Relaxed structures: Sr2AlNbO6

In Sr2AlNbO6, one Al atom in 4 was replaced by Co, In or Hg. All runs used one cell of 40 atoms, in which the atoms and the lattice relaxed.

Co substituting for Al in Sr2AlNbO6 (Fm-3m), 1 in 4, relaxed in r2SCAN:
{"group": "Pm-3m", "cell": {"a": 7.78}, "sites": [["Al", "3c", 0, 0.5, 0.5], ["Co", "1a", 0, 0, 0], ["Nb", "1b", 0.5, 0.5, 0.5], ["Nb", "3d", 0, 0, 0.5], ["O", "6e", 0, 0, 0.246], ["O", "6f", 0.2454, 0.5, 0.5], ["O", "12h", 0, 0.2546, 0.5], ["Sr", "8g", 0.2496, 0.2496, 0.2496]]}

Co substituting for Al in Sr2AlNbO6 (Fm-3m), 1 in 4, relaxed in PBEsol:
{"group": "Pm-3m", "cell": {"a": 7.751}, "sites": [["Al", "3c", 0, 0.5, 0.5], ["Co", "1a", 0, 0, 0], ["Nb", "1b", 0.5, 0.5, 0.5], ["Nb", "3d", 0, 0, 0.5], ["O", "6e", 0, 0, 0.2452], ["O", "6f", 0.2454, 0.5, 0.5], ["O", "12h", 0, 0.2546, 0.5], ["Sr", "8g", 0.2496, 0.2496, 0.2496]]}

Co substituting for Al in Sr2AlNbO6 (Fm-3m), 1 in 4, relaxed in r2SCAN+rVV10:
{"group": "Pm-3m", "cell": {"a": 7.76}, "sites": [["Al", "3c", 0, 0.5, 0.5], ["Co", "1a", 0, 0, 0], ["Nb", "1b", 0.5, 0.5, 0.5], ["Nb", "3d", 0, 0, 0.5], ["O", "6e", 0, 0, 0.2457], ["O", "6f", 0.2452, 0.5, 0.5], ["O", "12h", 0, 0.2548, 0.5], ["Sr", "8g", 0.2496, 0.2496, 0.2496]]}

Co substituting for Al in Sr2AlNbO6 (Fm-3m), 1 in 4, relaxed in HSE06:
{"group": "Pm-3m", "cell": {"a": 7.763}, "sites": [["Al", "3c", 0, 0.5, 0.5], ["Co", "1a", 0, 0, 0], ["Nb", "1b", 0.5, 0.5, 0.5], ["Nb", "3d", 0, 0, 0.5], ["O", "6e", 0, 0, 0.2467], ["O", "6f", 0.2462, 0.5, 0.5], ["O", "12h", 0, 0.2538, 0.5], ["Sr", "8g", 0.2496, 0.2496, 0.2496]]}

In substituting for Al in Sr2AlNbO6 (Fm-3m), 1 in 4, relaxed in r2SCAN:
{"group": "R-3", "cell": {"a": 11.157, "c": 13.616}, "sites": [["Al", "9e", 0, 0.5, 0], ["In", "3a", 0, 0, 0], ["Nb", "3b", 0, 0, 0.5], ["Nb", "9d", 0, 0.5, 0.5], ["O", "18f", 0.0053, 0.2681, 0.7401], ["O", "18f", 0.0102, 0.239, 0.2442], ["O", "18f", 0.0539, 0.1722, 0.9126], ["O", "18f", 0.0805, 0.9117, 0.4159], ["Sr", "6c", 0, 0, 0.2504], ["Sr", "18f", 0.0091, 0.5056, 0.2497]]}

In substituting for Al in Sr2AlNbO6 (Fm-3m), 1 in 4, relaxed in PBEsol:
{"group": "R-3", "cell": {"a": 11.121, "c": 13.561}, "sites": [["Al", "9e", 0, 0.5, 0], ["In", "3a", 0, 0, 0], ["Nb", "3b", 0, 0, 0.5], ["Nb", "9d", 0, 0.5, 0.5], ["O", "18f", 0.0066, 0.2707, 0.7391], ["O", "18f", 0.0107, 0.2372, 0.2435], ["O", "18f", 0.0501, 0.172, 0.9122], ["O", "18f", 0.0798, 0.9109, 0.4159], ["Sr", "6c", 0, 0, 0.2496], ["Sr", "18f", 0.0101, 0.5068, 0.25]]}

In substituting for Al in Sr2AlNbO6 (Fm-3m), 1 in 4, relaxed in r2SCAN+rVV10:
{"group": "R-3", "cell": {"a": 11.128, "c": 13.574}, "sites": [["Al", "9e", 0, 0.5, 0], ["In", "3a", 0, 0, 0], ["Nb", "3b", 0, 0, 0.5], ["Nb", "9d", 0, 0.5, 0.5], ["O", "18f", 0.0054, 0.2684, 0.7399], ["O", "18f", 0.0105, 0.2388, 0.2442], ["O", "18f", 0.0532, 0.1721, 0.9126], ["O", "18f", 0.0805, 0.9115, 0.4158], ["Sr", "6c", 0, 0, 0.2503], ["Sr", "18f", 0.0092, 0.5058, 0.2498]]}

In substituting for Al in Sr2AlNbO6 (Fm-3m), 1 in 4, relaxed in HSE06:
{"group": "R-3", "cell": {"a": 11.13, "c": 13.592}, "sites": [["Al", "9e", 0, 0.5, 0], ["In", "3a", 0, 0, 0], ["Nb", "3b", 0, 0, 0.5], ["Nb", "9d", 0, 0.5, 0.5], ["O", "18f", 0.0058, 0.2681, 0.7404], ["O", "18f", 0.0096, 0.239, 0.2441], ["O", "18f", 0.0547, 0.1726, 0.9124], ["O", "18f", 0.0804, 0.9122, 0.4162], ["Sr", "6c", 0, 0, 0.2507], ["Sr", "18f", 0.009, 0.5054, 0.2497]]}

Hg substituting for Al in Sr2AlNbO6 (Fm-3m), 1 in 4, spin-polarized, relaxed in r2SCAN:
40
Lattice="-0.0158 -0.0158 7.9019 7.9026 -0.0155 -0.0158 -0.0155 7.9029 -0.0158" pbc="T T T"
O 3.697 2.006 0.029
O 5.88 3.686 -0.007
O 7.575 5.797 0.266
O 2.075 7.604 0.293
O 3.91 3.974 1.936
Sr 1.961 1.965 1.959
Sr 5.825 2.026 1.979
O 0.031 3.702 1.999
Sr 1.982 5.829 2.021
Sr 5.844 5.892 2.038
O 4.185 7.878 1.985
O 7.597 0.297 2.073
O 2.001 0.036 3.694
O -0.005 5.885 3.682
Al 3.941 -0.013 3.939
Nb 7.893 -0.022 3.931
O 3.969 1.942 3.909
Nb 3.934 3.938 3.932
Al 7.884 3.929 3.924
O 5.929 3.961 3.895
O 1.937 3.915 3.968
O 3.896 5.934 3.954
O 7.872 1.991 4.182
O 5.865 7.84 4.169
Sr 2.021 1.986 5.823
Sr 5.887 2.044 5.843
O 0.268 7.582 5.791
O 3.681 -0.001 5.879
O 3.956 3.902 5.927
O 7.835 4.174 5.864
Sr 2.039 5.849 5.884
Sr 5.906 5.91 5.904
O 5.793 0.27 7.572
O 0.295 2.079 7.601
O 4.17 5.87 7.833
Nb 3.933 -0.021 7.889
Hg 7.886 -0.03 7.883
Al 3.925 3.931 7.882
Nb 7.876 3.922 7.875
O 1.987 4.189 7.869

Hg substituting for Al in Sr2AlNbO6 (Fm-3m), 1 in 4, spin-polarized, relaxed in PBEsol:
40
Lattice="-0.0173 -0.0173 7.8737 7.8733 -0.0171 -0.0173 -0.0171 7.8735 -0.0173" pbc="T T T"
O 3.664 1.995 0.035
O 5.86 3.649 -0.008
O 7.517 5.775 0.278
O 2.064 7.557 0.316
Sr 1.945 1.95 1.944
O 3.892 3.963 1.926
Sr 5.795 2.025 1.967
O 0.036 3.67 1.989
Sr 1.968 5.799 2.019
Sr 5.814 5.871 2.038
O 4.189 7.845 1.973
O 7.553 0.32 2.063
O -0.006 5.864 3.645
O 1.99 0.041 3.663
Al 3.926 -0.015 3.925
Nb 7.862 -0.024 3.916
O 3.959 1.932 3.891
Nb 3.917 3.922 3.916
O 5.907 3.947 3.874
Al 7.854 3.913 3.908
O 3.875 5.911 3.941
O 1.927 3.896 3.958
O 7.84 1.979 4.187
O 5.844 7.802 4.169
Sr 2.02 1.972 5.793
Sr 5.866 2.044 5.813
O 7.798 4.173 5.843
O 0.282 7.524 5.769
O 3.645 -0.002 5.859
O 3.942 3.88 5.906
Sr 2.039 5.819 5.866
Sr 5.888 5.893 5.887
O 5.77 0.285 7.516
O 0.319 2.068 7.555
Nb 7.845 3.904 7.844
O 1.974 4.195 7.84
O 4.17 5.848 7.797
Nb 3.917 -0.024 7.862
Hg 7.854 -0.032 7.853
Al 3.908 3.913 7.853

Hg substituting for Al in Sr2AlNbO6 (Fm-3m), 1 in 4, spin-polarized, relaxed in r2SCAN+rVV10:
40
Lattice="-0.0169 -0.0169 7.8814 7.8796 -0.017 -0.0169 -0.017 7.8801 -0.0169" pbc="T T T"
O 3.683 2 0.03
O 5.862 3.671 -0.008
O 7.546 5.782 0.263
O 2.064 7.579 0.292
O 3.899 3.962 1.928
Sr 1.952 1.958 1.953
Sr 5.808 2.021 1.975
O 0.029 3.688 1.996
Sr 1.97 5.813 2.015
Sr 5.826 5.871 2.033
O 4.175 7.852 1.979
O 7.576 0.297 2.063
O 1.996 0.035 3.682
O -0.008 5.865 3.668
Al 3.928 -0.015 3.93
Nb 7.868 -0.023 3.921
O 3.958 1.932 3.897
Nb 3.92 3.926 3.92
O 5.913 3.948 3.884
Al 7.86 3.917 3.912
O 3.884 5.918 3.944
O 1.928 3.902 3.956
O 7.847 1.984 4.173
O 5.846 7.816 4.158
Sr 2.016 1.977 5.806
Sr 5.864 2.039 5.824
O 7.812 4.162 5.846
O 0.27 7.55 5.777
O 3.668 -0.002 5.86
O 3.942 3.888 5.913
Sr 2.036 5.831 5.87
Sr 5.888 5.893 5.889
O 5.776 0.271 7.545
O 0.297 2.069 7.575
O 4.158 5.85 7.812
Nb 3.921 -0.023 7.871
Hg 7.859 -0.029 7.86
Al 3.911 3.917 7.862
Nb 7.852 3.908 7.852
O 1.981 4.178 7.851

Hg substituting for Al in Sr2AlNbO6 (Fm-3m), 1 in 4, spin-polarized, relaxed in HSE06 (doubtful):
40
Lattice="-0.0108 -0.0135 7.8737 7.8906 -0.0117 -0.0107 -0.0117 7.8907 -0.0135" pbc="T T T"
O 3.694 1.998 0.03
O 5.879 3.684 -0.003
O 7.568 5.785 0.261
O 2.082 7.599 0.285
O 3.91 3.968 1.939
Sr 1.964 1.969 1.955
Sr 5.821 2.023 1.976
O 0.033 3.703 1.99
Sr 1.986 5.825 2.013
Sr 5.841 5.881 2.035
O 4.179 7.869 1.979
O 7.604 0.29 2.066
O 1.991 0.036 3.692
O 0 5.886 3.676
Al 3.938 -0.01 3.928
Nb 7.884 -0.016 3.922
O 3.966 1.95 3.901
Nb 3.932 3.935 3.921
Al 7.877 3.929 3.916
O 5.917 3.957 3.887
O 3.898 5.919 3.942
O 1.947 3.913 3.955
O 7.865 1.984 4.167
O 5.872 7.834 4.15
Sr 2.023 1.989 5.81
Sr 5.88 2.045 5.83
O 0.256 7.581 5.777
O 3.683 0 5.863
O 3.954 3.902 5.904
O 7.831 4.167 5.852
Sr 2.041 5.847 5.865
Sr 5.899 5.901 5.885
O 5.781 0.27 7.555
O 0.294 2.084 7.584
O 1.984 4.186 7.845
O 4.169 5.872 7.812
Nb 3.932 -0.018 7.864
Hg 7.877 -0.025 7.86
Al 3.927 3.928 7.858
Nb 7.872 3.922 7.853
